Relaxed structures: HfZn3Ga3

Biaxial strain was applied to HfZn3Ga3 in the (0001) plane. Positive strain is tensile. Indices refer to the conventional cell of the ordered crystal (R-3m). On the cubic axes of the simpler crystal in which Zn and Ga aren't told apart, (0001) is of the type {111}. The atoms and the rest of the lattice relaxed, so that the only stress is the imposed one.

HfZn3Ga3 (R-3m), relaxed in PBEsol:
{"group": "R-3m", "cell": {"a": 5.481, "c": 14.067}, "sites": [["Ga", "9e", 0, 0.5, 0], ["Hf", "3a", 0, 0, 0], ["Zn", "9d", 0, 0.5, 0.5]]}

HfZn3Ga3 (R-3m), relaxed in r2SCAN+SOC:
{"group": "R-3m", "cell": {"a": 5.501, "c": 14.174}, "sites": [["Ga", "9e", 0, 0.5, 0], ["Hf", "3a", 0, 0, 0], ["Zn", "9d", 0, 0.5, 0.5]]}

HfZn3Ga3 (R-3m), relaxed in HSE06:
{"group": "R-3m", "cell": {"a": 5.547, "c": 14.364}, "sites": [["Ga", "9e", 0, 0.5, 0], ["Hf", "3a", 0, 0, 0], ["Zn", "9d", 0, 0.5, 0.5]]}

HfZn3Ga3 (R-3m), -0.5% biaxial strain in the (0001) plane, relaxed in r2SCAN:
{"group": "R-3m", "cell": {"a": 5.475, "c": 14.213}, "sites": [["Ga", "9e", 0, 0.5, 0], ["Hf", "3a", 0, 0, 0], ["Zn", "9d", 0, 0.5, 0.5]]}

HfZn3Ga3 (R-3m), -0.5% biaxial strain in the (0001) plane, relaxed in PBEsol:
{"group": "R-3m", "cell": {"a": 5.454, "c": 14.1}, "sites": [["Ga", "9e", 0, 0.5, 0], ["Hf", "3a", 0, 0, 0], ["Zn", "9d", 0, 0.5, 0.5]]}

HfZn3Ga3 (R-3m), -0.5% biaxial strain in the (0001) plane, relaxed in r2SCAN+SOC:
{"group": "R-3m", "cell": {"a": 5.473, "c": 14.207}, "sites": [["Ga", "9e", 0, 0.5, 0], ["Hf", "3a", 0, 0, 0], ["Zn", "9d", 0, 0.5, 0.5]]}

HfZn3Ga3 (R-3m), -0.5% biaxial strain in the (0001) plane, relaxed in HSE06:
{"group": "R-3m", "cell": {"a": 5.519, "c": 14.395}, "sites": [["Ga", "9e", 0, 0.5, 0], ["Hf", "3a", 0, 0, 0], ["Zn", "9d", 0, 0.5, 0.5]]}

HfZn3Ga3 (R-3m), -1% biaxial strain in the (0001) plane, relaxed in r2SCAN:
{"group": "R-3m", "cell": {"a": 5.448, "c": 14.245}, "sites": [["Ga", "9e", 0, 0.5, 0], ["Hf", "3a", 0, 0, 0], ["Zn", "9d", 0, 0.5, 0.5]]}

HfZn3Ga3 (R-3m), -1% biaxial strain in the (0001) plane, relaxed in PBEsol:
{"group": "R-3m", "cell": {"a": 5.426, "c": 14.132}, "sites": [["Ga", "9e", 0, 0.5, 0], ["Hf", "3a", 0, 0, 0], ["Zn", "9d", 0, 0.5, 0.5]]}

HfZn3Ga3 (R-3m), -1% biaxial strain in the (0001) plane, relaxed in r2SCAN+SOC:
{"group": "R-3m", "cell": {"a": 5.446, "c": 14.24}, "sites": [["Ga", "9e", 0, 0.5, 0], ["Hf", "3a", 0, 0, 0], ["Zn", "9d", 0, 0.5, 0.5]]}

HfZn3Ga3 (R-3m), -1% biaxial strain in the (0001) plane, relaxed in HSE06:
{"group": "R-3m", "cell": {"a": 5.491, "c": 14.424}, "sites": [["Ga", "9e", 0, 0.5, 0], ["Hf", "3a", 0, 0, 0], ["Zn", "9d", 0, 0.5, 0.5]]}

HfZn3Ga3 (R-3m), -1.5% biaxial strain in the (0001) plane, relaxed in r2SCAN:
{"group": "R-3m", "cell": {"a": 5.42, "c": 14.278}, "sites": [["Ga", "9e", 0, 0.5, 0], ["Hf", "3a", 0, 0, 0], ["Zn", "9d", 0, 0.5, 0.5]]}

HfZn3Ga3 (R-3m), -1.5% biaxial strain in the (0001) plane, relaxed in PBEsol:
{"group": "R-3m", "cell": {"a": 5.399, "c": 14.164}, "sites": [["Ga", "9e", 0, 0.5, 0], ["Hf", "3a", 0, 0, 0], ["Zn", "9d", 0, 0.5, 0.5]]}

HfZn3Ga3 (R-3m), -1.5% biaxial strain in the (0001) plane, relaxed in r2SCAN+SOC:
{"group": "R-3m", "cell": {"a": 5.418, "c": 14.272}, "sites": [["Ga", "9e", 0, 0.5, 0], ["Hf", "3a", 0, 0, 0], ["Zn", "9d", 0, 0.5, 0.5]]}

HfZn3Ga3 (R-3m), -1.5% biaxial strain in the (0001) plane, relaxed in HSE06:
{"group": "R-3m", "cell": {"a": 5.463, "c": 14.454}, "sites": [["Ga", "9e", 0, 0.5, 0], ["Hf", "3a", 0, 0, 0], ["Zn", "9d", 0, 0.5, 0.5]]}

HfZn3Ga3 (R-3m), -1.5% biaxial strain in the (0001) plane, other dimensions held, relaxed in r2SCAN:
{"group": "R-3m", "cell": {"a": 5.42, "c": 14.18}, "sites": [["Ga", "9e", 0, 0.5, 0], ["Hf", "3a", 0, 0, 0], ["Zn", "9d", 0, 0.5, 0.5]]}

HfZn3Ga3 (R-3m), -1.5% biaxial strain in the (0001) plane, other dimensions held, relaxed in PBEsol:
{"group": "R-3m", "cell": {"a": 5.399, "c": 14.067}, "sites": [["Ga", "9e", 0, 0.5, 0], ["Hf", "3a", 0, 0, 0], ["Zn", "9d", 0, 0.5, 0.5]]}

HfZn3Ga3 (R-3m), -1.5% biaxial strain in the (0001) plane, other dimensions held, relaxed in r2SCAN+SOC:
{"group": "R-3m", "cell": {"a": 5.418, "c": 14.174}, "sites": [["Ga", "9e", 0, 0.5, 0], ["Hf", "3a", 0, 0, 0], ["Zn", "9d", 0, 0.5, 0.5]]}

HfZn3Ga3 (R-3m), -1.5% biaxial strain in the (0001) plane, other dimensions held, relaxed in HSE06:
{"group": "R-3m", "cell": {"a": 5.463, "c": 14.364}, "sites": [["Ga", "9e", 0, 0.5, 0], ["Hf", "3a", 0, 0, 0], ["Zn", "9d", 0, 0.5, 0.5]]}
